Relaxed structures from a DFT study of interstitial N in In3AlAs4 (P-43m)

They can include metastable forms and reference structures, such as a clean host or a free molecule. Learned potentials proposed many of the starting structures, and made any amorphous part.

A periodic cell (Al6As24In18N, charge +1), relaxed in DD-RSH-CAM:
49
Lattice="-5.9727 -5.9727 5.9727 -5.9727 5.9727 5.9727 -5.9727 0 -11.9455" pbc="T T T"
As -7.363 1.36 -7.528
In -8.806 -2.916 -6.107
Al -5.957 0 -6.033
In -8.787 2.905 -5.968
As -10.164 -4.725 -4.764
As -7.367 -1.39 -4.567
As -10.468 1.435 -4.604
As -4.588 1.458 -4.61
In -11.879 -3.192 -3.218
In -11.835 3.062 -3.087
In -8.96 -0.004 -3.003
In -3.159 -0.025 -3.037
In -14.787 0.06 -3.028
In -5.936 2.97 -2.962
As -10.536 -1.538 -1.58
As -13.219 1.481 -1.517
As -4.647 -1.401 -1.385
As -7.415 1.431 -1.431
As -10.46 4.559 -1.446
As -16.198 -1.245 -1.233
Al -11.893 -0.049 -0.087
In -8.975 -2.952 -0.022
N -16.871 -0.026 0.042
Al -0.732 -0.017 0.01
In -8.961 2.962 0.02
Al -6.038 0.059 0.082
As -13.265 -1.457 1.408
As -10.529 1.398 1.407
As -1.714 -1.558 1.533
As -7.431 -1.435 1.468
As -7.461 4.557 1.486
As -4.692 1.573 1.583
In -6.023 -3.016 3.033
In -14.775 -0.071 3.03
In -8.958 0.032 3.004
In -3.166 0.027 3.031
In -11.956 2.982 2.961
In -6.039 3.206 3.23
As -7.71 -4.433 4.48
As -4.614 -1.461 4.592
As -10.582 -1.349 4.55
As -13.359 1.468 4.576
As -7.443 1.47 4.614
In -9.144 -2.899 6.044
Al -12.021 -0.001 6.018
Al -6 0.008 5.994
In -9.169 2.899 5.974
As -7.383 -1.489 7.376
As -10.598 1.347 7.49

A periodic cell (Al6As24In18N, charge -1), relaxed in DD-RSH-CAM:
49
Lattice="-5.9727 -5.9727 5.9727 -5.9727 5.9727 5.9727 -5.9727 0 -11.9455" pbc="T T T"
As -7.393 1.365 -7.471
In -8.964 -2.933 -6.031
Al -6.01 -0.046 -5.965
In -9.025 2.794 -6.045
As -10.579 -4.421 -4.595
As -4.497 1.347 -4.576
As -7.481 -1.394 -4.495
As -10.611 1.348 -4.539
In -11.982 -2.921 -2.96
In -5.942 -2.924 -3.008
In -2.931 -0.027 -3.01
In -14.898 0.063 -2.977
In -5.901 2.811 -2.953
In -11.842 3.124 -3.035
In -9.071 -0.021 -2.897
As -13.339 1.595 -1.535
As -10.454 4.74 -1.505
As -7.36 -4.433 -1.396
As -16.435 -1.404 -1.414
As -4.528 -1.383 -1.425
As -7.424 1.367 -1.377
As -10.691 -1.36 -1.284
In -8.922 3.125 -0.119
In -9.024 -2.947 -0.007
Al -5.999 -0.022 0.032
Al -12.101 0.245 0.129
N -13.324 -0.255 1.304
As -7.433 -1.439 1.44
As -4.553 1.441 1.401
As -10.442 1.599 1.367
As -7.33 4.561 1.395
As -13.804 -1.967 1.84
In -14.797 0.287 2.825
In -2.975 -0.018 2.902
In -8.991 0.068 2.915
In -5.972 -2.974 2.97
In -5.925 3.02 2.988
As -7.402 -4.519 4.521
As -10.54 -1.399 4.467
As -4.562 -1.38 4.496
As -7.402 1.442 4.496
Al -5.96 -5.931 5.943
In -9.005 -2.963 5.918
Al -11.925 0.038 5.944
In -8.95 2.991 5.93
Al -6.036 -0.023 5.952
As -7.376 4.56 7.318
As -7.461 -1.43 7.381
As -10.499 1.452 7.385

A periodic cell (Al6As24In18N, net moment 1 μB), relaxed in DD-RSH-CAM:
49
Lattice="-5.9727 -5.9727 5.9727 -5.9727 5.9727 5.9727 -5.9727 0 -11.9455" pbc="T T T"
As -7.398 1.398 -7.462
In -9.18 2.758 -6.118
In -8.981 -2.899 -6.037
Al -5.956 -0.011 -6.018
As -10.566 -4.412 -4.592
As -7.424 -1.386 -4.55
As -4.503 1.38 -4.572
As -10.641 1.323 -4.526
In -5.935 -2.893 -2.993
In -2.936 -0.006 -3.001
In -14.899 0.064 -2.99
In -11.888 3.09 -3.035
In -11.969 -2.903 -2.95
In -9.031 -0.029 -2.94
In -5.831 2.772 -2.805
As -10.392 4.69 -1.58
As -13.366 1.578 -1.499
As -7.367 -4.423 -1.412
As -4.523 -1.364 -1.415
As -7.439 1.342 -1.351
As -10.671 -1.323 -1.295
In -8.928 3.096 -0.088
In -9.023 -2.924 -0.01
Al -5.99 -0.028 0.056
Al -12.113 0.243 0.146
N -13.323 -0.379 1.313
As -7.429 -1.444 1.449
As -4.562 1.457 1.41
As -10.473 1.588 1.389
As -7.359 4.578 1.39
As -13.621 -2.101 1.652
In -14.784 0.288 2.809
In -2.981 0 2.907
In -8.98 0.068 2.914
In -5.971 -2.976 2.979
In -5.961 3.028 2.973
As -7.404 -4.51 4.534
As -10.516 -1.369 4.505
As -4.573 -1.361 4.489
As -7.416 1.457 4.501
In -8.993 -2.962 5.945
Al -6.06 -0.026 5.937
In -8.96 3.002 5.938
Al -5.975 -5.922 5.96
Al -11.94 0.054 5.952
As -7.386 4.563 7.334
As -7.452 -1.428 7.391
As -10.507 1.457 7.388
As -10.504 -1.374 10.505

A periodic cell (Al6As24In18N, charge -3), relaxed in DD-RSH-CAM:
49
Lattice="-5.9727 -5.9727 5.9727 -5.9727 5.9727 5.9727 -5.9727 0 -11.9455" pbc="T T T"
As -7.394 1.416 -7.497
As -10.512 4.538 -7.399
As -10.43 -1.54 -7.289
Al -5.948 0.023 -6.05
In -8.971 2.875 -6.014
In -8.732 -3.239 -5.751
As -10.722 -4.57 -4.591
As -7.394 -1.253 -4.585
As -10.534 1.39 -4.55
As -4.506 1.415 -4.598
In -11.898 -2.915 -2.96
In -3.072 -0.095 -3.013
In -5.957 2.88 -2.995
In -11.893 3.064 -3.046
In -9.013 -0.057 -2.934
As -13.36 1.448 -1.646
As -10.427 4.668 -1.557
As -4.696 -1.537 -1.542
As -7.396 1.391 -1.412
As -10.656 -1.298 -1.304
In -9.002 -2.911 -0.05
In -8.951 3.051 -0.094
Al -5.946 -0.044 -0.019
Al -0.105 -0.009 -0.049
Al -12.389 0.44 0.435
As -13.379 -1.642 1.408
As -7.358 -1.465 1.437
As -10.312 1.441 1.417
As -4.533 1.391 1.431
N -13.459 1.486 1.489
As -7.387 4.496 1.451
In -14.716 0.216 2.73
In -12.195 2.739 2.73
In -5.925 -2.98 3.027
In -3.019 -0.089 3.008
In -8.892 -0.028 2.99
In -5.959 2.946 3.001
As -7.463 -4.583 4.445
As -10.539 -1.438 4.524
As -7.392 1.411 4.578
As -13.374 1.404 4.71
In -8.973 -3.028 5.931
Al -5.945 -0.049 5.947
In -9.047 2.987 5.896
Al -11.955 -0.019 6.032
As -7.409 -1.473 7.345
As -7.466 4.506 7.332
As -10.52 1.413 7.402
In -8.952 -0.033 8.89

A periodic cell (Al6As24In18N, charge +3), relaxed in DD-RSH-CAM:
49
Lattice="-5.9727 -5.9727 5.9727 -5.9727 5.9727 5.9727 -5.9727 0 -11.9455" pbc="T T T"
As -7.386 1.354 -7.535
In -8.732 -2.889 -6.131
Al -5.967 0.023 -6.024
In -8.721 2.883 -5.916
As -10.195 -4.773 -4.796
As -7.356 -1.385 -4.552
As -10.497 1.461 -4.618
As -4.602 1.487 -4.631
In -11.909 -3.182 -3.198
In -14.702 0.086 -3.06
In -11.848 3.09 -3.101
In -8.961 0.005 -3.019
In -3.185 -0.015 -3.048
In -5.936 2.938 -2.922
As -10.52 -1.543 -1.598
As -13.191 1.455 -1.481
As -4.633 -1.401 -1.374
As -7.44 1.422 -1.428
As -10.488 4.57 -1.443
As -16.258 -1.214 -1.206
Al -11.808 -0.042 -0.088
In -8.96 -2.945 -0.026
N -16.897 -0.008 0.014
Al -0.795 -0.008 0.006
In -8.952 2.977 0.021
Al -6.042 0.049 0.075
As -13.24 -1.424 1.38
As -10.51 1.417 1.413
As -7.418 -1.442 1.466
As -7.473 4.582 1.478
As -1.734 -1.54 1.558
As -4.704 1.562 1.58
In -6.031 -3.027 3.028
In -8.95 0.024 2.985
In -11.933 2.988 2.97
In -14.7 -0.136 3.086
In -3.21 0.027 3.052
In -6.107 3.167 3.19
As -7.726 -4.43 4.463
As -10.59 -1.335 4.529
As -4.629 -1.508 4.625
As -7.46 1.449 4.623
As -13.342 1.48 4.578
In -9.168 -2.908 6.027
Al -12.002 -0.004 6.021
Al -5.999 0.013 5.983
In -9.163 2.896 5.985
As -7.38 -1.51 7.353
As -10.586 1.323 7.528

A periodic cell (Al6As24In18N, charge -2, net moment 1 μB), relaxed in DD-RSH-CAM:
49
Lattice="-5.9727 -5.9727 5.9727 -5.9727 5.9727 5.9727 -5.9727 0 -11.9455" pbc="T T T"
As -7.38 1.406 -7.504
As -10.434 -1.528 -7.316
Al -5.948 0.029 -6.034
In -8.977 2.859 -6.032
In -8.721 -3.157 -5.822
As -10.605 -4.567 -4.586
As -7.408 -1.247 -4.561
As -10.545 1.388 -4.556
As -4.511 1.417 -4.575
In -11.899 3.063 -3.052
In -11.866 -2.93 -2.964
In -3.05 -0.082 -3.002
In -5.973 2.876 -2.975
In -9.041 -0.04 -2.922
As -13.371 1.436 -1.652
As -4.67 -1.519 -1.518
As -10.451 4.657 -1.544
As -7.432 1.393 -1.394
As -10.669 -1.3 -1.3
In -8.989 3.052 -0.074
In -9.023 -2.906 -0.035
Al -5.976 -0.043 -0.01
Al -12.37 0.362 0.361
As -13.39 -1.66 1.402
As -7.389 -1.455 1.446
As -10.398 1.438 1.426
As -4.54 1.386 1.418
As -7.399 4.503 1.44
N -13.409 1.463 1.458
In -14.7 0.15 2.788
In -12.173 2.832 2.806
In -5.936 -2.98 3.019
In -3.012 -0.081 2.989
In -8.937 -0.029 3.006
In -5.964 2.946 2.984
As -7.437 -4.583 4.473
As -10.55 -1.451 4.535
As -4.528 4.522 4.526
As -7.395 1.406 4.558
As -13.386 1.427 4.695
In -8.97 -3.033 5.936
Al -5.952 -0.055 5.941
In -9.021 2.985 5.903
Al -6.012 5.963 5.919
Al -11.955 -0.014 6.02
As -7.391 -1.491 7.35
As -7.44 4.532 7.324
As -10.522 1.422 7.393
In -8.958 -0.047 8.872

A periodic cell (Al6As24In18N, net moment 1 μB), relaxed in HSE06:
49
Lattice="-5.9727 -5.9727 5.9727 -5.9727 5.9727 5.9727 -5.9727 0 -11.9455" pbc="T T T"
As -7.304 1.311 -7.437
In -9.006 -3.042 -5.971
Al -5.949 -0.085 -5.961
Al -11.914 -0.009 -5.995
In -8.728 2.769 -5.843
As -10.596 -4.704 -4.692
As -13.291 -1.455 -4.6
As -7.448 -1.465 -4.549
As -10.537 1.443 -4.524
As -4.604 1.436 -4.537
In -14.737 0.145 -3.159
In -11.904 -3.082 -3.059
In -6.004 -2.974 -2.963
In -8.986 -0.019 -2.981
In -3.065 0.043 -2.969
In -11.947 3.071 -2.999
In -5.974 2.982 -2.928
As -15.811 -1.664 -1.647
As -10.538 -1.482 -1.46
As -4.584 -1.408 -1.384
As -7.42 1.401 -1.416
As -13.32 1.486 -1.434
As -10.464 4.525 -1.432
In -8.987 -3.004 0.008
Al -11.942 -0.022 -0.018
In -8.978 2.938 0.006
Al -5.99 0.036 0.075
As -7.439 -1.442 1.449
As -10.549 1.416 1.449
As -7.512 4.583 1.425
As -13.336 -1.432 1.474
As -1.573 -1.42 1.499
As -4.693 1.564 1.596
In -14.968 0.007 2.939
In -9.003 -0.027 3.004
In -3.079 0.058 3.011
In -6.059 -2.986 3.064
In -6.264 3.127 3.166
As -4.547 -1.446 4.547
As -13.421 1.427 4.528
As -7.567 -4.478 4.594
As -10.56 -1.41 4.594
As -7.508 1.388 4.631
N -5.601 4.588 4.65
Al -6.227 5.806 5.82
Al -12.014 0.005 5.984
In -9.061 2.976 6.047
In -9.07 -2.949 6.079
As -10.62 1.421 7.467

A periodic cell (Al6As24In18N, net moment 1 μB), relaxed in DD-RSH-CAM:
49
Lattice="-5.9727 -5.9727 5.9727 -5.9727 5.9727 5.9727 -5.9727 0 -11.9455" pbc="T T T"
As -7.3 1.308 -7.434
In -9.005 -3.044 -5.971
Al -5.949 -0.087 -5.959
Al -11.912 -0.008 -5.996
In -8.732 2.767 -5.843
As -10.599 -4.71 -4.698
As -13.287 -1.454 -4.602
As -7.447 -1.463 -4.549
As -10.544 1.441 -4.524
As -4.609 1.434 -4.539
In -14.737 0.144 -3.158
In -11.904 -3.085 -3.062
In -6.002 -2.972 -2.961
In -8.986 -0.017 -2.98
In -3.064 0.044 -2.969
In -11.947 3.074 -2.996
In -5.974 2.985 -2.927
As -15.821 -1.66 -1.643
As -10.54 -1.482 -1.458
As -4.582 -1.405 -1.381
As -7.414 1.398 -1.412
As -13.316 1.482 -1.43
As -10.463 4.527 -1.426
In -8.987 -3.004 0.011
Al -11.94 -0.024 -0.02
In -8.975 2.934 0.008
Al -5.987 0.035 0.076
As -7.434 -1.439 1.448
As -10.551 1.413 1.447
As -7.507 4.586 1.423
As -13.334 -1.429 1.469
As -1.57 -1.418 1.497
As -4.701 1.564 1.596
In -14.968 0.007 2.937
In -9.001 -0.025 3.004
In -3.079 0.062 3.009
In -6.059 -2.986 3.068
In -6.26 3.134 3.172
As -4.547 -1.442 4.548
As -13.419 1.426 4.53
As -7.564 -4.48 4.6
As -10.56 -1.406 4.598
As -7.504 1.389 4.636
N -5.602 4.597 4.649
Al -6.223 5.804 5.819
Al -12.014 0.006 5.985
In -9.072 -2.95 6.084
In -9.062 2.974 6.05
As -10.626 1.417 7.467
